Relaxed surfaces of WO3 (P4/nmm)

Miller indices refer to the conventional cell with roughly a = 5.3 Å, c = 3.9 Å. A slab's termination, or an adsorbate's site, needn't be the most stable one. Unless it was free, the lattice is the bulk crystal's, which may come from another functional.

A (001) slab (18 O and 6 W atoms), relaxed in r2SCAN+rVV10:
24
Lattice="5.2945 0 0 0 5.2945 0 0 0 26.6708" pbc="T T F"
O 3.971 3.971 7.259
W 3.971 3.971 8.943
O 0.024 0.024 9.244
O 2.624 0.024 9.244
O 0.024 2.624 9.244
O 2.624 2.624 9.244
W 1.324 1.324 9.672
O 3.971 3.971 11.289
O 1.324 1.324 11.392
W 3.971 3.971 13.02
O 0 0 13.335
O 2.647 0 13.335
O 0 2.647 13.335
O 2.647 2.647 13.335
W 1.324 1.324 13.651
O 3.971 3.971 15.279
O 1.324 1.324 15.382
W 3.971 3.971 16.999
O 2.671 2.671 17.427
O 5.271 2.671 17.427
O 2.671 5.271 17.427
O 5.271 5.271 17.427
W 1.324 1.324 17.728
O 1.324 1.324 19.411

A (101) slab (24 O and 8 W atoms), relaxed in r2SCAN+rVV10:
32
Lattice="5.2945 0 0 0 6.6049 0 0 0 27.4015" pbc="T T F"
O 1.582 6.077 7.13
O 4.076 1.901 8.284
O 5.014 4.529 8.67
W 1.308 5.42 8.668
O 2.54 4.148 9.019
W 4.079 3.025 9.543
O 1.362 0.124 9.877
O 0.317 2.536 10.444
O 2.931 2.154 10.736
O 4.033 4.624 11.297
W 1.418 1.385 11.584
O 5.1 0.434 12.017
O 2.465 0.058 12.318
W 4.087 5.63 12.709
O 1.378 2.484 12.946
O 0.244 4.88 13.573
O 2.891 4.563 13.828
O 4.025 0.354 14.456
W 1.44 3.814 14.693
O 5.112 2.78 15.083
O 2.453 2.404 15.384
W 4.065 1.454 15.817
O 1.386 4.819 16.105
O 0.284 0.685 16.665
O 2.965 0.303 16.958
O 4.009 2.715 17.524
W 1.432 6.418 17.858
O 5.187 5.296 18.382
W 3.955 4.024 18.734
O 2.366 4.915 18.731
O 1.428 0.937 19.118
O 4.229 3.366 20.271

A (111) slab (48 O and 16 W atoms), relaxed in r2SCAN+rVV10 with the first 24 atoms held:
64
Lattice="7.4875 0 0 0 10.8828 0 0 0 25.6073" pbc="T T F"
O 0 0.29 11.445
O 3.744 0.29 11.445
O 3.744 2.98 11.416
O 0 5.731 11.445
O 3.744 5.731 11.445
O 0 8.421 11.416
O 0 3.041 11.474
O 3.744 8.483 11.474
W 3.744 4.244 12.614
W 0 9.685 12.614
O 1.872 4.443 12.804
O 5.616 4.443 12.804
O 1.872 9.885 12.804
O 5.616 9.885 12.804
W 0 4.643 12.993
W 3.744 10.084 12.993
O 0 0.404 14.133
O 3.744 5.846 14.133
O 3.744 0.465 14.191
O 0 3.156 14.162
O 3.744 3.156 14.162
O 0 5.907 14.191
O 0 8.597 14.162
O 3.744 8.597 14.162
O 2.021 4.299 6.698
O 1.723 9.74 6.698
W 2.002 4.278 8.38
W 1.742 9.719 8.38
O 3.285 0.135 8.798
O 3.262 2.89 8.821
O 0.459 5.576 8.798
O 0.482 8.332 8.821
O 0.629 0.164 8.888
O 0.594 2.99 8.861
O 3.114 5.606 8.888
O 3.15 8.431 8.861
O 5.62 1.585 9.812
O 5.611 7.026 9.812
W 3.778 1.439 9.939
W 7.454 6.881 9.939
W 0.159 1.791 10.255
W 3.585 7.232 10.255
O 1.934 1.605 10.515
O 1.81 7.046 10.515
O 5.553 1.841 15.092
O 5.678 7.282 15.092
W 7.329 1.654 15.352
W 3.903 7.096 15.352
W 3.71 2.006 15.668
W 0.034 7.448 15.668
O 1.868 1.861 15.795
O 1.876 7.302 15.795
O 6.894 0.456 16.746
O 6.858 3.281 16.72
O 4.337 5.897 16.746
O 4.373 8.723 16.72
O 4.226 0.555 16.786
O 4.203 3.311 16.81
O 7.005 5.997 16.786
O 7.028 8.752 16.81
W 5.745 4.609 17.227
W 5.486 10.05 17.227
O 5.764 4.588 18.91
O 5.467 10.029 18.91

A (112) slab (42 O and 14 W atoms), relaxed in r2SCAN+rVV10 with the first 18 atoms held:
56
Lattice="7.4875 0 0 0 8.465 0 0 0 27.0395" pbc="T T F"
O 0 0.373 11.773
O 3.744 0.373 11.773
W 0 7.054 12.403
O 3.744 2.93 12.609
O 1.872 7.182 12.647
O 5.616 7.182 12.647
O 0 2.969 12.684
W 3.744 7.31 12.89
O 0 5.526 13.52
O 3.744 5.526 13.52
W 3.744 3.742 14.15
O 1.872 3.871 14.393
O 5.616 3.871 14.393
O 0 8.083 14.356
O 3.744 8.123 14.43
W 0 3.999 14.636
O 0 2.215 15.266
O 3.744 2.215 15.266
O 1.744 0.52 6.832
O 7.405 4.452 7.34
O 0.537 6.961 8.362
W 1.723 8.425 8.421
O 3.159 7.036 8.566
W 0.116 5.151 8.86
O 5.528 5.577 8.956
O 1.949 4.909 9.094
O 3.285 1.048 9.214
O 0.615 1.047 9.313
W 3.784 5.536 9.454
O 3.942 3.657 9.945
O 7.285 3.651 10.004
O 5.641 1.814 10.71
W 3.833 1.943 10.673
O 0.015 6.224 10.868
O 3.758 6.187 11.048
W 0.117 2.162 11.124
O 1.924 2.28 11.062
W 0.117 0.425 15.915
O 1.924 0.307 15.978
O 3.758 4.866 15.991
O 0.015 4.828 16.172
O 5.641 0.774 16.33
W 3.833 0.645 16.367
O 7.285 7.401 17.035
O 3.942 7.395 17.095
W 3.784 5.516 17.586
O 0.615 1.541 17.727
O 3.285 1.539 17.826
O 1.949 6.144 17.946
O 5.528 5.475 18.083
W 0.116 5.902 18.179
O 3.159 4.016 18.474
W 1.723 2.628 18.618
O 0.537 4.091 18.677
O 7.405 6.6 19.699
O 1.744 2.068 20.207
